Relaxed structures: amorphous Si55H33N7B5 at 2.171 g/cm³

A learned potential made each cell by melting and quenching, and DFT then relaxed it at 0 K.

A cell of the glass, at a fixed density (B6H43N9Si71), relaxed in r2SCAN+rVV10:
129
Lattice="11.945 0 0 0 11.945 0 0 0 11.945" pbc="T T T"
Si 10.49 5.527 0.125
Si 1.966 6.738 0.052
Si 4.288 6.314 0.169
Si 2.14 11.638 0.211
Si 6.598 0.539 0.548
Si 7.382 4.206 0.45
Si 9.561 3.403 0.588
Si 3.241 9.683 0.573
Si 8.794 11.803 0.6
Si 5.946 7.804 0.975
Si 0.739 1.322 1.057
H 4.294 5.224 1.206
Si 1.889 3.272 1.333
Si 11.54 9.562 1.473
Si 1.585 8.391 1.605
Si 7.157 5.979 1.882
Si 9.402 6.52 1.91
Si 5.004 9.598 2.093
N 11.417 1.11 2.213
H 4.467 0.764 2.319
Si 9.667 8.73 2.538
Si 5.632 11.81 2.462
Si 10.381 2.453 2.619
H 5.564 3.088 2.692
Si 8.777 10.879 2.726
Si 11.022 11.46 2.746
H 2.5 11.703 2.79
H 0.324 5.772 3.258
H 2.475 5.111 3.378
N 9.688 5.572 3.364
Si 2.519 3.628 3.485
H 3.117 6.747 3.671
Si 2.344 8.003 3.72
N 11.362 3.377 3.884
Si 8.09 5.211 3.937
H 4.836 5.661 3.893
B 3.038 11.584 3.87
Si 4.779 3.178 3.969
Si 11.188 5.159 4.047
Si 3.78 9.769 4.04
Si 7.254 0.087 4.129
H 3.733 0.534 4.243
Si 8.597 2.039 4.152
H 5.153 7.374 4.261
B 0.881 2.946 4.439
H 0.94 1.73 4.474
H 1.158 7.873 4.586
H 5.036 1.904 4.681
H 10.823 3.111 4.724
N 8.104 3.636 4.687
Si 10.478 8.72 4.677
Si 11.573 10.773 4.837
B 4.771 4.931 4.859
H 11.351 7.566 4.923
Si 5.461 8.586 5.068
N 7.597 6.241 5.193
H 9.478 1.52 5.253
Si 1.803 11.332 5.343
H 3.714 5.056 5.433
H 0.93 3.43 5.543
Si 7.603 7.924 5.499
N 11.211 5.397 5.721
H 2.543 6.42 5.773
N 9.135 8.646 5.801
H 2.769 2.351 6.227
Si 6.2 5.464 6.17
H 10.389 5.727 6.207
H 11.847 4.901 6.33
H 6.141 10.14 6.447
Si 6.8 11.498 6.445
H 4.421 0.523 6.464
Si 7.822 3.813 6.461
Si 1.752 1.361 6.638
H 10.773 2.825 6.608
Si 2.308 9.602 6.796
Si 10.659 11.566 6.785
H 7.719 2.421 6.941
Si 2.365 7.276 6.957
B 5.402 0.845 7.107
H 5.643 2.013 7.078
H 9.034 4.392 7.109
Si 5.948 7.584 7.19
Si 11.495 1.705 7.258
H 4.642 4.516 7.314
H 1.608 4.29 7.405
Si 9.589 8.255 7.418
H 9.172 6.863 7.645
N 11.282 8.406 7.62
Si 0.153 9.95 7.75
H 3.477 6.999 7.902
Si 8.681 10.997 7.862
Si 0.416 7.121 8.149
H 11.593 5.881 8.195
B 1.995 4.425 8.547
N 8.833 9.353 8.518
Si 3.623 10.256 8.529
Si 2.492 0.384 8.572
Si 3.979 4.237 8.629
H 11.238 1.855 8.715
Si 4.965 0.122 8.929
H 7.545 1.701 8.859
H 1.823 5.587 8.908
H 4.558 2.92 8.995
H 10.06 5.681 9.056
H 7.622 3.88 9.263
H 11.213 4.095 9.378
Si 5.296 7.925 9.397
Si 8.247 0.593 9.556
Si 0.642 3.76 9.865
Si 5.178 5.708 10.028
Si 0.496 10.472 9.971
Si 8.954 8.632 10.118
Si 7.393 5.002 10.223
Si 9.318 6.29 10.167
B 1.45 0.215 10.257
Si 0.998 7.965 10.267
Si 3.239 8.918 10.292
H 6.027 2.498 10.396
Si 3.395 0.977 10.641
Si 6.472 11.257 10.589
Si 0.129 1.632 10.715
H 3.422 4.093 10.806
Si 6.774 8.909 10.932
Si 9.797 1.454 11.173
Si 10.982 9.302 11.196
H 8.801 10.606 11.635
Si 3.573 2.961 11.746
Si 5.86 2.604 11.884
Si 0.75 4.828 11.937

A cell of the glass, at a fixed density (B7H42N9Si71), relaxed in r2SCAN+rVV10:
129
Lattice="11.9625 0 0 0 11.9625 0 0 0 11.9625" pbc="T T T"
Si 9.754 5.825 0.067
Si 10.952 2.243 0.299
Si 4.079 4.504 0.309
Si 6.046 1.337 0.378
Si 7.319 3.298 0.367
Si 1.243 1.925 0.537
Si 11.162 10.34 0.464
Si 3.385 6.727 0.613
H 1.908 6.84 0.759
Si 6.695 6.884 0.82
Si 1.127 11.597 0.788
Si 3.004 10.207 0.878
Si 9.873 0.22 1.003
Si 10.45 4.13 1.488
Si 8.827 7.122 1.724
Si 5.116 10.279 1.872
Si 10.378 8.861 2.128
Si 0.299 5.422 2.289
Si 4.979 6.56 2.321
Si 5.508 0.562 2.469
Si 8.383 3.357 2.451
Si 2.267 8.783 2.534
Si 4.298 4.358 2.603
Si 1.577 2.259 2.837
Si 0.29 7.691 2.898
Si 1.763 11.083 2.93
Si 9.738 0.25 3.315
H 9.867 9.682 3.265
H 6.925 10.229 3.287
Si 7.613 1.313 3.403
Si 2.114 4.478 3.383
Si 3.314 0.833 3.487
Si 8.974 6.407 3.914
Si 4.061 9.29 3.879
Si 11.671 1.397 4.027
Si 11.111 5.436 4.334
Si 5.431 7.526 4.321
Si 7.799 4.481 4.36
Si 5.524 4.059 4.556
H 11.851 10.006 4.733
Si 7.197 10.068 4.75
Si 7.596 7.846 5.07
Si 0.515 7.085 5.157
Si 11.18 3.33 5.311
Si 9.062 11.229 5.321
Si 2.315 5.609 5.441
Si 4.602 5.905 5.642
Si 7.987 1.281 5.688
Si 2.97 1.639 5.654
Si 8.974 3.309 6.039
Si 11.49 9.714 6.13
Si 3.447 9.851 6.09
Si 0.048 0.621 6.282
Si 4.803 2.801 6.327
Si 5.604 10.773 6.35
N 11.701 8.033 6.427
H 3.72 8.441 6.538
N 9.876 10.22 6.532
H 2.983 0.516 6.619
H 10.566 0.713 6.58
Si 1.071 2.652 6.577
H 1.902 4.709 6.554
H 10.361 5.814 6.665
Si 6.081 1.009 6.891
H 5.227 5.858 6.979
N 0.454 10.941 7.078
H 7.815 5.761 7.223
Si 7.641 7.228 7.291
H 8.756 3.878 7.391
B 1.971 10.491 7.372
H 4.441 3.632 7.504
Si 10.7 7.009 7.462
H 8.6 0.766 7.648
N 9.219 7.819 7.842
H 1.452 3.137 7.932
H 1.88 9.463 8.022
Si 9.457 9.47 8.029
H 2.52 11.352 8.016
H 1.331 5.799 8.069
H 3.544 6.62 8.103
H 10.875 2.741 8.166
H 5.238 7.828 8.189
H 6.43 1.055 8.331
Si 6.437 9.976 8.384
B 6.374 8.038 8.527
H 1.012 7.738 8.621
H 6.722 5.015 8.669
B 0.796 6.582 8.783
Si 11.753 10.991 8.806
Si 8.888 0.162 8.942
N 8.227 10.424 8.917
N 10.615 0.269 9.09
H 10.591 5.008 9.108
N 10.861 9.544 9.05
H 4.831 1.23 9.325
Si 11.203 1.902 9.335
H 8.341 3.455 9.302
Si 4.225 6.077 9.31
B 11.145 6.055 9.255
H 5.361 3.72 9.436
B 5.805 4.858 9.416
H 5.713 10.804 9.406
H 0.685 1.751 9.588
H 10.303 6.944 9.619
H 6.743 7.569 9.587
H 0.924 11.222 9.695
H 2.861 10.598 9.762
H 2.253 3.348 9.879
H 3.097 5.355 9.978
H 1.492 6.519 9.991
N 8.171 1.001 10.214
B 0.413 6.018 10.424
Si 8.648 2.668 10.512
H 1.257 8.941 10.592
Si 4.392 1.183 10.732
N 10.392 2.609 10.661
Si 10.437 8.999 10.694
Si 2.642 9.466 10.661
Si 4.284 7.906 10.788
Si 8.098 9.82 10.795
B 10.885 6.979 10.855
H 0.64 5.008 11.007
H 3.771 11.83 10.989
Si 2.874 2.883 11.145
H 8.675 5.414 11.076
H 0.206 7.074 11.212
Si 6.171 5.057 11.368
Si 7.912 0.055 11.679
Si 6.105 8.931 11.908

A cell of the glass, at a fixed density (B6H43N9Si71), relaxed in r2SCAN+rVV10:
129
Lattice="11.945 0 0 0 11.945 0 0 0 11.945" pbc="T T T"
Si 5.377 0.908 0.442
N 10.081 2.499 0.403
Si 7.933 9.814 0.603
H 7.828 3.559 0.749
Si 7.416 7.349 0.674
Si 2.366 6.119 0.807
H 8.042 1.072 0.856
H 10.857 11.926 0.932
Si 5.532 4.089 1.005
H 10.595 8.128 1.035
H 0.503 8.82 1.183
Si 5.755 10.686 1.185
Si 8.575 2.393 1.25
Si 3.91 9.364 1.519
N 2.005 0.345 1.563
B 5.739 2.283 1.847
H 0.749 2.624 1.888
H 3.156 2.801 2.187
Si 9.534 5.788 2.159
Si 6.108 6.02 2.179
Si 1.989 1.926 2.255
H 9.475 0.215 2.411
H 6.83 2.22 2.376
Si 2.269 10.818 2.529
Si 0.449 9.388 2.555
Si 8.772 10.864 2.588
H 4.913 2.143 2.717
H 8.883 2.52 2.674
Si 1.511 5.748 2.975
Si 4.808 7.738 2.982
H 11.25 3.419 3.157
Si 11.306 4.904 3.341
Si 6.584 10.918 3.328
Si 7.809 5.372 3.639
Si 8.919 7.546 3.587
H 2.404 4.834 3.737
Si 6.833 8.614 3.729
Si 10.307 9.495 3.663
H 4.505 4.58 3.811
H 11.201 0.84 4.008
N 1.921 1.527 4.005
Si 1.362 7.83 3.971
H 0.948 1.438 4.321
H 7.701 1.395 4.341
H 9.536 1.976 4.264
H 2.332 2.26 4.62
Si 2.709 11.839 4.567
Si 3.485 8.027 4.84
Si 5.004 11.695 4.888
B 8.562 1.893 5.019
Si 10.37 0.808 5.264
Si 8.414 3.887 5.284
Si 4.43 4.351 5.292
Si 10.405 5.067 5.529
H 5.842 4.424 5.734
H 5.518 0.758 5.827
Si 10.437 10.471 5.793
H 11.558 3.65 5.923
H 3.65 1.808 5.979
Si 0.29 7.816 6.002
Si 6.679 8.66 6.019
Si 4.603 9.704 6.045
H 2.173 3.183 6.119
H 11.103 1.679 6.203
B 3.364 2.961 6.166
Si 3.33 6.176 6.229
B 1.839 11.514 6.308
Si 10.037 7.237 6.436
H 1.116 0.537 6.468
H 7.597 4.182 6.497
H 7.643 11.664 6.634
Si 0.601 10.01 6.727
Si 7.884 1.181 6.756
H 6.561 1.86 6.842
Si 8.768 9.262 6.834
B 11.677 4.294 6.983
Si 1.09 5.856 6.986
H 2.681 11.507 7.164
H 3.896 9.73 7.341
H 0.239 3.411 7.629
Si 6.441 7.046 7.62
H 5.745 11.073 7.859
Si 3.891 3.138 8.069
Si 4.171 6.894 8.245
H 11.213 1.136 8.308
N 8.587 1.592 8.267
H 4.332 0.629 8.388
Si 10.147 4.484 8.413
Si 7.84 5.272 8.36
Si 10.994 6.635 8.563
H 2.437 1.217 8.744
Si 6.061 3.787 8.727
B 3.617 1.393 8.972
Si 0.801 9.781 9.02
Si 10.058 1.547 9.127
Si 8.802 9.42 9.169
Si 5.506 10.562 9.233
Si 1.427 6.284 9.335
Si 7.33 2.058 9.437
H 1.119 3.034 9.419
Si 3.428 4.992 9.371
Si 6.653 8.511 9.409
Si 2.598 8.27 9.499
H 4.053 10.386 9.529
N 10.279 3.223 9.636
H 0.956 11.145 9.596
H 8.034 5.825 9.784
Si 10.864 8.583 9.805
Si 6.541 0.242 10.503
N 9.892 0.439 10.487
H 8.044 2.62 10.617
Si 8.605 11.19 10.616
Si 5.735 4.896 10.78
Si 3.71 1.509 10.891
Si 1.06 2.896 10.881
H 2.699 0.083 11.034
Si 5.688 7.234 11.096
N 0.44 1.343 11.336
Si 10.335 3.816 11.281
Si 0.537 5.857 11.433
N 2.673 2.807 11.537
N 0.076 4.185 11.525
Si 10.74 7.354 11.731
Si 3.481 7.916 11.7
Si 10.767 1.022 11.835
Si 3.483 4.346 11.815
Si 9.076 5.788 11.831
H 0.873 10.689 11.819
Si 1.448 0.093 11.92

A cell of the glass, at a fixed density (B7H42N9Si71), relaxed in r2SCAN+rVV10:
129
Lattice="11.9625 0 0 0 11.9625 0 0 0 11.9625" pbc="T T T"
H 10.425 6.986 0.006
Si 1.767 11.346 0
H 10.675 2.691 0.13
Si 4.046 2.434 0.304
H 4.556 9.525 0.283
N 8.013 10.467 0.347
Si 5.761 0.808 0.404
B 9.194 9.581 0.465
H 2.042 3.767 0.643
Si 5.083 4.466 0.669
H 8.947 8.42 0.659
Si 11.318 9.742 0.761
H 0.526 1.408 0.911
Si 9.482 2.518 0.992
H 7.276 10.233 1.005
Si 3.667 6.482 1.154
H 11.582 10.985 1.531
Si 8.929 4.682 1.611
H 9.808 9.806 1.614
Si 0.183 5.363 1.798
Si 5.901 7.005 2.018
Si 11.955 7.75 2.051
Si 2.774 10.843 2.07
Si 6.734 4.842 2.245
Si 4.88 0.017 2.423
Si 3.045 2.918 2.352
Si 2.935 8.538 2.522
H 0.199 2.144 2.615
Si 2.407 5.126 2.554
H 10.309 7.864 2.641
H 8.024 8.214 2.714
H 7.169 9.965 2.973
Si 10.088 2.046 3.161
Si 10.559 4.422 3.262
Si 1.402 1.856 3.449
Si 4.682 2.001 3.647
Si 9.204 8.398 3.599
Si 6.313 10.838 3.812
Si 1.42 11.527 3.843
Si 4.768 8.107 3.908
Si 1.18 8.188 3.975
Si 6.359 3.542 4.06
Si 11.079 0.118 4.168
H 9.196 7.215 4.489
Si 8.22 2.262 4.613
Si 2.053 6.07 4.574
Si 9.56 10.498 4.814
N 5.493 9.574 4.908
H 7.191 7.686 5.003
Si 7.728 0.057 5.261
Si 10.561 4.952 5.527
Si 1.089 2.522 5.628
Si 4.007 6.641 5.64
Si 4.434 1.157 5.778
H 11.015 7.899 5.793
Si 5.535 4.799 5.898
Si 6.757 8.749 5.926
Si 0.871 4.746 6.042
H 7.578 6.125 5.951
Si 2.092 10.742 5.988
Si 4.456 10.75 5.972
H 7.768 9.795 6.114
H 10.06 9.942 6.096
Si 11.105 1.401 6.204
Si 9.461 3.107 6.403
Si 2.363 0.996 6.727
N 6.977 5.677 6.65
Si 10.293 6.936 6.652
H 0.248 8.913 6.689
H 8.913 7.459 6.816
Si 5.54 2.741 7.034
B 1.343 9.246 7.03
H 7.584 4.957 7.07
Si 2.671 7.747 7.331
H 5.316 10.439 7.348
Si 7.069 0.975 7.415
N 6.428 8.156 7.479
H 10.999 10.673 7.832
B 6.614 6.653 7.871
Si 1.519 5.767 8.015
Si 10.932 0.145 8.144
H 2.428 1.428 8.148
H 9.783 9.24 8.206
H 1.339 9.655 8.179
Si 6.236 9.404 8.636
H 3.475 11.197 8.551
Si 8.898 3.332 8.696
H 7.532 6.541 8.657
Si 11.359 6.489 8.674
Si 8.916 1.005 8.92
Si 4.981 6.089 8.979
Si 5.322 1.884 9.097
H 11.905 0.443 9.199
H 0.254 2.635 9.236
H 1.568 11.684 9.17
Si 3.155 4.778 9.363
Si 3.739 7.998 9.393
N 7.602 10.009 9.447
B 2.668 11.34 9.43
H 11.417 7.728 9.472
Si 9.152 9.109 9.532
N 4.902 9.329 9.632
H 8.821 7.678 9.694
Si 10.078 4.96 9.88
Si 3.253 2.563 10.085
Si 6.965 3.322 10.06
H 1.224 8.52 10.088
N 8.333 0.539 10.481
Si 0.97 2.352 10.522
B 2.182 8.066 10.647
H 11.119 4.251 10.703
H 10.742 10.847 10.699
Si 6.085 5.344 10.809
H 11.185 8.902 10.794
N 3.021 11.078 10.771
Si 7.45 11.086 10.827
B 10.332 9.755 11.003
Si 4.559 10.328 11
Si 2.344 6.138 11.124
H 6.886 8.324 11.142
N 5.791 11.518 11.112
H 11.352 0.499 11.548
Si 7.8 1.773 11.62
H 2.468 8.612 11.686
B 0.503 0.89 11.786
Si 0.933 4.388 11.761
Si 9.241 6.106 11.759
Si 7.154 7.092 11.905
H 0.906 9.988 11.959

A cell of the glass, at a fixed density (B6H43N9Si71), relaxed in r2SCAN+rVV10:
129
Lattice="11.945 0 0 0 11.945 0 0 0 11.945" pbc="T T T"
Si 1.745 11.524 0.048
Si 11.231 7.354 0.112
Si 4.209 2.756 0.396
Si 7.815 3.345 0.423
Si 4.85 6.229 0.414
H 1.592 3.516 0.494
Si 7.151 11.359 0.538
Si 4.532 8.558 0.611
Si 11.882 0.778 0.949
H 10.643 4.809 0.886
H 5.863 9.181 0.887
H 0.381 2.188 1.007
Si 7.923 7.179 1.052
Si 6.095 2.631 1.745
H 0.046 9.434 1.768
H 10.356 10.731 1.787
N 3.49 9.08 1.859
Si 2.289 10.314 1.918
H 10.595 2.913 2.018
Si 9.995 7.562 2.048
H 6.889 7.041 2.111
H 2.736 0.957 2.22
H 9.42 0.499 2.316
Si 2.891 2.422 2.329
Si 9.226 3.37 2.257
H 3.216 4.346 2.255
H 0.113 4.41 2.309
Si 6.227 0.421 2.428
N 0.824 9.554 2.401
B 10.415 11.776 2.373
Si 4.047 5.527 2.508
H 9.805 8.961 2.516
H 7.185 9.196 2.452
H 1.591 3.047 2.59
H 4.836 11.894 2.626
H 9.124 4.729 2.859
H 2.732 11.214 2.992
B 11.773 0.567 3.08
N 2.882 6.634 3.085
H 8.587 2.448 3.239
H 0.9 0.086 3.3
Si 3.522 8.212 3.334
H 11.662 1.702 3.426
H 3.812 2.615 3.495
B 0.106 4.717 3.463
H 8.294 10.548 3.563
H 7.028 0.399 3.667
N 5.174 7.993 3.696
Si 6.439 9.196 3.714
N 5.162 5.201 3.812
Si 10.926 6.358 3.778
Si 6.01 3.701 3.856
Si 1.498 6.03 3.973
Si 0.823 8.975 3.99
H 5.776 10.486 3.965
H 11.936 3.79 4.225
N 0.391 7.35 4.18
H 7.249 6.511 4.333
H 7.431 4.129 4.53
Si 5.805 6.644 4.535
N 2.513 9.012 4.455
Si 10.766 11.19 4.526
B 8.959 10.423 4.559
H 10.359 2.076 4.653
H 1.691 2.316 4.703
H 7.234 8.711 4.846
H 9.236 9.279 4.804
H 3.62 11.779 4.937
H 5.59 2.806 4.954
N 11.875 9.943 5.076
H 5.231 1.003 5.253
H 10.932 0.356 5.485
Si 9.486 6.581 5.59
H 8.405 7.592 5.645
H 1.03 0.07 5.724
B 4.466 0.198 5.724
H 7.695 0.801 5.806
Si 10.162 2.855 5.878
Si 8.583 4.508 5.924
Si 2.168 2.917 5.982
Si 2.426 5.192 5.977
Si 7.945 11.271 6.03
N 5.376 6.885 6.194
Si 2.579 9.054 6.196
Si 5.687 10.68 6.379
Si 0.209 9.197 6.647
H 5.485 4.348 6.654
H 2.728 10.458 6.714
Si 4.547 5.486 6.804
Si 4.763 8.435 6.81
Si 1.12 0.495 7.135
Si 3.33 1.202 7.063
Si 0.119 2.607 7.268
Si 10.672 7.549 7.34
H 5.436 2.408 7.36
Si 9.421 1.993 7.891
Si 7.965 3.965 8.068
Si 1.783 5.35 8.182
Si 8.769 11.67 8.193
Si 0.418 10.679 8.432
Si 6.121 2.705 8.646
Si 5.683 10.822 8.676
H 4.191 11.174 8.731
Si 8.916 7.892 8.855
Si 11.94 6.539 8.999
Si 4.93 7.936 9.081
Si 3.131 2.003 9.227
Si 3.993 5.739 9.159
Si 7.027 0.739 9.408
Si 1.307 3.407 9.393
Si 6.958 8.967 9.495
Si 10.919 2.748 9.567
Si 8.302 5.723 9.56
Si 10.429 10.905 9.681
Si 4.563 3.657 10.126
Si 10.459 5.007 10.135
Si 1.734 10 10.232
Si 3.979 9.478 10.517
Si 1.123 7.818 10.765
Si 9.895 8.857 10.753
Si 10.478 0.893 11.016
Si 5.316 11.393 11.03
Si 3.519 0.864 11.206
Si 2.766 6.161 11.186
Si 8.194 1.24 11.368
Si 1.077 4.578 11.552
Si 7.107 5.485 11.583
Si 7.797 9.179 11.72
B 11.197 5.337 11.911

A cell of the glass, at a fixed density (B7H42N9Si70), relaxed in r2SCAN+rVV10:
128
Lattice="11.9123 0 0 0 11.9123 0 0 0 11.9123" pbc="T T T"
B 0.827 3.452 0.208
B 10.796 10.581 0.208
Si 8.258 0.872 0.438
Si 6.717 11.038 0.435
Si 10.978 2.621 0.52
H 0.847 4.564 0.642
Si 4.671 3.019 0.719
Si 5.274 5.32 0.736
H 9.788 10.159 0.719
H 7.617 3.65 0.808
Si 2.374 2.462 0.923
N 9.406 5.544 0.934
H 11.75 10.457 0.924
Si 2.335 0.082 0.994
H 11.54 6.257 1.022
Si 3.376 6.603 1.067
H 10.508 8.099 1.415
H 4.323 9.686 1.468
B 10.583 5.889 1.636
Si 8.046 4.774 1.664
N 6.655 5.8 1.738
H 1.115 11.698 1.789
H 10.387 2.743 1.888
Si 4.588 8.338 2.041
H 10.795 0.265 2.211
B 10.412 8.527 2.537
Si 3.942 0.161 2.61
Si 5.526 1.861 2.572
H 10.825 9.669 2.585
Si 7.696 0.999 2.72
H 0.792 5.24 2.657
Si 6.598 7.238 2.729
Si 7.088 10.605 2.683
H 10.646 5.647 2.808
Si 1.985 6.072 2.821
H 8.406 4.287 2.992
Si 8.496 8.761 3.121
Si 2.458 2.572 3.216
H 4.786 4.792 3.256
H 1.944 10.166 3.373
H 2.882 0.941 3.512
Si 11.069 0.501 3.649
N 1.482 7.512 3.615
H 11.71 3.563 3.734
N 4.13 8.79 3.798
Si 4.97 10.434 3.796
Si 3.484 4.564 3.917
Si 11.638 7.778 3.877
H 9.605 3.217 3.969
Si 0.455 2.326 4.243
Si 9.186 1.848 4.334
N 5.973 6.748 4.289
Si 2.124 9.008 4.278
Si 4.747 2.421 4.721
H 11.178 6.64 4.727
H 8.895 6.827 4.785
N 8.505 5.904 4.937
Si 4.93 7.826 5.102
N 0.248 9.064 5.073
Si 11.165 10.605 5.098
Si 8.973 9.782 5.247
H 2.641 0.697 5.343
H 9.206 5.31 5.37
Si 6.883 5.778 5.42
H 2.633 9.396 5.616
B 3.589 1.268 5.806
Si 3.062 5.487 6.018
Si 5.591 10.572 5.978
Si 6.176 3.628 6.063
H 10.379 4.328 6.101
N 3.8 7.064 6.119
N 5.834 8.865 6.149
Si 7.88 1.907 6.284
Si 7.657 11.462 6.3
Si 0.098 2.361 6.535
Si 0.18 8.013 6.629
Si 0.78 5.685 6.732
H 6.425 6.414 6.698
B 11.301 4.198 6.869
Si 11.761 11.869 7
Si 9.837 8.635 7.097
Si 4.066 11.794 7.147
H 1.506 2.758 7.212
H 7.865 4.784 7.237
Si 3.056 2.364 7.339
Si 4.325 4.244 7.526
Si 3.869 7.584 7.825
Si 6.1 8.382 7.829
Si 1.927 11.1 7.76
H 11.017 4.279 8.028
H 1.238 5.976 8.149
Si 1.889 8.837 8.091
H 9.551 5.145 8.243
B 8.38 5.365 8.164
Si 8.297 7.349 8.271
H 4.796 0.392 8.358
Si 8.544 1.757 8.534
Si 10.457 10.473 8.456
Si 8.3 11.344 8.562
H 9.87 2.342 8.857
Si 3.831 5.771 9.3
H 0.976 4.61 9.358
Si 6.422 10.077 9.4
H 0.034 2.463 9.468
Si 2.89 2.103 9.596
Si 1.827 0.09 9.86
Si 7.622 4.954 9.935
Si 7.043 2.719 9.997
Si 1.016 3.367 10.149
H 10.242 0.808 10.163
Si 9.524 7.832 10.284
H 0.443 0.277 10.38
Si 1.521 8.746 10.374
Si 5.746 6.129 10.521
Si 11.163 9.513 10.493
Si 4.972 1.847 10.618
H 10.742 5.076 10.556
Si 5.028 11.361 10.791
Si 2.241 6.609 10.938
Si 9.496 5.662 11.114
H 0.978 5.881 11.135
Si 7.645 8.784 11.144
Si 5.463 8.336 11.222
Si 2.891 10.497 11.233
H 7.672 2.113 11.431
Si 10.436 0.534 11.614
H 9.94 3.284 11.576
H 8.027 10.224 11.738
